Relaxed structures: I4/mmm Bi2O2Se(112) on I4/mcm TlInSe2(110)

2 cells of Bi2O2Se(112) on 2 of TlInSe2(110), with [11-1] along [001]; the film is strained by +3.9% and +2.5% in the plane and −2.2% along its normal. The learned potential PET-MAD placed the film on the substrate, for up to three pairs of terminations. DFT then relaxed up to 6 Å on each side of the interface, with the rest of the substrate held and the rest of the film rigid, and the same atoms of each slab alone.

The interface (36 Bi, 16 In, 36 O, 50 Se and 16 Tl atoms), relaxed in r2SCAN+rVV10:
154
Lattice="3.5396 5.8835 0 -9.7794 5.8835 0 0 0 57.6" pbc="T T F"
Tl -4.019 4.356 6.624
Tl -7.139 10.24 6.624
Se -5.558 7.347 7.135
Se 1.102 7.347 7.135
In -1.492 2.87 9.109
Se -5.62 3.466 9.147
Se 1.039 3.466 9.147
Se -2.399 5.348 9.131
In -6.529 5.948 9.105
In 0.131 5.948 9.105
In -4.612 8.753 9.109
Se -5.519 11.232 9.131
Se -5.569 7.348 11.105
Se 1.091 7.348 11.105
Tl 0.885 1.471 12.001
Tl -4.005 4.413 12.001
Tl 2.655 4.413 12.001
Tl -2.235 7.354 12.001
Se -7.335 4.413 12.872
Se -0.675 4.413 12.872
Se -0.747 0.449 14.854
Se -4.143 2.492 14.854
In -1.56 2.942 14.854
In -6.45 5.883 14.854
In 0.21 5.883 14.854
Se -3.867 6.333 14.854
Se -7.263 8.376 14.854
In -4.68 8.825 14.854
Se -7.335 4.413 16.835
Se -0.675 4.413 16.835
Tl 0.885 1.471 17.707
Tl -4.005 4.413 17.707
Tl 2.655 4.413 17.707
Tl -2.235 7.354 17.707
Se -2.445 1.471 18.579
Se -5.565 7.354 18.579
In -1.56 2.942 20.56
Se -5.637 3.391 20.56
Se 1.023 3.391 20.56
Se -9.033 5.434 20.56
Se -2.373 5.434 20.56
In -6.45 5.883 20.56
In 0.21 5.883 20.56
In -4.68 8.825 20.56
Se -2.445 1.471 22.542
Se -5.565 7.354 22.542
Tl 0.885 1.471 23.413
Tl -4.005 4.413 23.413
Tl 2.655 4.413 23.413
Tl -2.235 7.354 23.413
Se -3.802 10.283 24.2
Se -0.679 4.404 24.34
In -6.398 5.965 26.044
In -1.604 2.865 26.235
Se -3.842 6.377 26.225
Se -7.233 8.416 26.226
In -4.662 8.853 26.228
In 0.174 5.822 26.386
Se 2.751 6.278 26.368
Se -0.629 8.312 26.368
Se -7.269 4.516 28.077
Se -0.753 4.277 28.294
Tl -3.958 4.533 28.982
Tl -8.807 7.444 28.98
Bi 0.576 6.485 30.82
Bi -4.303 9.44 30.809
O -0.926 1.386 31.162
O -3.226 2.771 31.163
Se 2.274 3.817 31.201
O -5.837 4.32 31.235
O -8.113 5.69 31.234
Se -2.591 6.744 31.201
Bi -1.215 3.506 31.811
Bi -6.11 6.439 31.872
Bi 0.105 0.193 32.775
Bi -4.757 3.121 32.777
O -0.186 2.495 33.535
O -2.597 3.946 33.535
Se 0.354 6.139 33.522
O -5.081 5.431 33.556
O -7.489 6.878 33.554
Se -4.567 9.033 33.608
Bi -2.994 6.115 34.167
Bi -7.85 9.038 34.166
Bi -1.648 2.783 35.38
Bi -6.55 5.708 35.418
O 0.409 3.477 36.03
O -2.007 4.929 36.031
Se 3.402 5.672 36.028
O -4.481 6.418 36.03
O -6.897 7.871 36.031
Se -1.488 8.614 36.028
Bi 0.093 5.664 36.703
Bi -4.796 8.605 36.703
Bi -3.523 5.204 37.808
Bi -8.413 8.146 37.808
Se -1.988 2.248 38.479
O 1.033 4.447 38.481
Se -6.878 5.19 38.479
O -1.442 5.936 38.48
O -3.857 7.388 38.481
O -6.331 8.878 38.48
Bi -1.757 8.123 39.154
Bi -6.646 11.065 39.154
Bi -0.484 4.722 40.258
Bi -5.373 7.664 40.258
Se 1.052 1.766 40.929
Se -3.838 4.708 40.929
O 1.598 5.454 40.931
O -0.818 6.906 40.932
O -3.292 8.396 40.931
O -5.707 9.848 40.932
Bi -2.257 1.758 41.605
Bi -7.146 4.699 41.605
Bi -2.334 7.182 42.709
Bi -7.223 10.123 42.709
Se -0.798 4.225 43.38
O 2.222 6.424 43.382
Se -5.688 7.167 43.38
O -0.252 7.913 43.382
O -2.668 9.366 43.382
O -5.142 10.855 43.382
Bi -4.107 4.217 44.055
Bi -8.996 7.159 44.055
Bi 0.706 6.699 45.16
Bi -4.184 9.641 45.16
O -0.752 1.548 45.832
O -3.168 3 45.833
Se 2.241 3.743 45.831
O -5.642 4.489 45.832
O -8.057 5.942 45.833
Se -2.648 6.685 45.831
Bi -1.067 3.735 46.506
Bi -5.957 6.676 46.506
Bi -4.652 3.321 47.675
Bi -9.541 6.262 47.675
O -0.175 2.533 48.319
O -2.569 3.97 48.323
O -5.065 5.475 48.319
Se 0.396 6.223 48.287
O -7.459 6.912 48.323
Se -4.494 9.165 48.287
Bi -2.849 6.296 49.131
Bi -7.738 9.238 49.131
Bi -1.515 2.994 50.042
Bi -6.405 5.935 50.042
Se 3.35 5.59 50.612
Se -1.539 8.531 50.612
O 0.473 3.725 50.665
O -1.798 5.092 50.665
O -4.417 6.667 50.665
O -6.688 8.033 50.665
Bi 0.234 5.873 50.958
Bi -4.656 8.815 50.958

The strained slab of I4/mmm Bi2O2Se(112) alone (36 Bi, 36 O and 18 Se atoms), relaxed in r2SCAN+rVV10:
90
Lattice="3.5396 5.8835 0 -9.7794 5.8835 0 0 0 33.6" pbc="T T F"
Bi 0.589 6.476 6.76
Bi -4.303 9.419 6.76
O -0.946 1.384 7.061
O -3.21 2.743 7.064
Se 2.297 3.841 7.099
O -5.836 4.325 7.061
O -8.101 5.686 7.064
Se -2.592 6.782 7.098
Bi -1.223 3.489 7.689
Bi -6.112 6.431 7.689
Bi -4.762 3.129 8.59
Bi -9.651 6.073 8.593
O -0.187 2.526 9.399
O -2.571 3.962 9.396
O -5.077 5.468 9.399
Se 0.344 6.134 9.427
O -7.461 6.904 9.396
Se -4.546 9.076 9.427
Bi -2.976 6.112 10.015
Bi -7.865 9.055 10.016
Bi -1.645 2.793 11.25
Bi -6.534 5.734 11.25
O 0.41 3.483 11.895
O -2.006 4.936 11.896
Se 3.404 5.679 11.894
O -4.479 6.425 11.895
O -6.895 7.878 11.896
Se -1.486 8.621 11.894
Bi 0.095 5.671 12.569
Bi -4.795 8.612 12.569
Bi -3.522 5.211 13.673
Bi -8.411 8.153 13.673
Se -1.986 2.255 14.344
O 1.034 4.453 14.347
Se -6.876 5.197 14.344
O -1.44 5.943 14.346
O -3.855 7.395 14.347
O -6.33 8.885 14.346
Bi -1.755 8.13 15.019
Bi -6.645 11.072 15.019
Bi -0.482 4.729 16.124
Bi -5.372 7.671 16.124
Se 1.053 1.773 16.795
Se -3.836 4.714 16.795
O 1.6 5.461 16.797
O -0.816 6.913 16.797
O -3.29 8.402 16.797
O -5.706 9.855 16.797
Bi -2.255 1.764 17.47
Bi -7.145 4.706 17.47
Bi -2.332 7.188 18.574
Bi -7.222 10.13 18.574
Se -0.797 4.232 19.246
O 2.224 6.431 19.248
Se -5.686 7.174 19.246
O -0.25 7.92 19.247
O -2.666 9.372 19.248
O -5.14 10.862 19.247
Bi -4.105 4.224 19.921
Bi -8.995 7.165 19.921
Bi 0.707 6.706 21.025
Bi -4.182 9.648 21.025
O -0.75 1.554 21.698
O -3.166 3.007 21.699
Se 2.243 3.75 21.696
O -5.64 4.496 21.698
O -8.056 5.948 21.699
Se -2.647 6.692 21.696
Bi -1.066 3.741 22.371
Bi -5.955 6.683 22.371
Bi -4.65 3.327 23.54
Bi -9.54 6.269 23.54
O -0.174 2.54 24.185
O -2.568 3.977 24.188
O -5.063 5.482 24.185
Se 0.398 6.23 24.152
O -7.457 6.918 24.188
Se -4.492 9.171 24.152
Bi -2.847 6.303 24.997
Bi -7.737 9.244 24.997
Bi -1.514 3 25.907
Bi -6.404 5.942 25.907
O 0.474 3.732 26.531
O -1.796 5.098 26.531
Se 3.352 5.597 26.478
O -4.416 6.673 26.531
O -6.686 8.04 26.531
Se -1.538 8.538 26.478
Bi 0.236 5.88 26.823
Bi -4.654 8.822 26.823
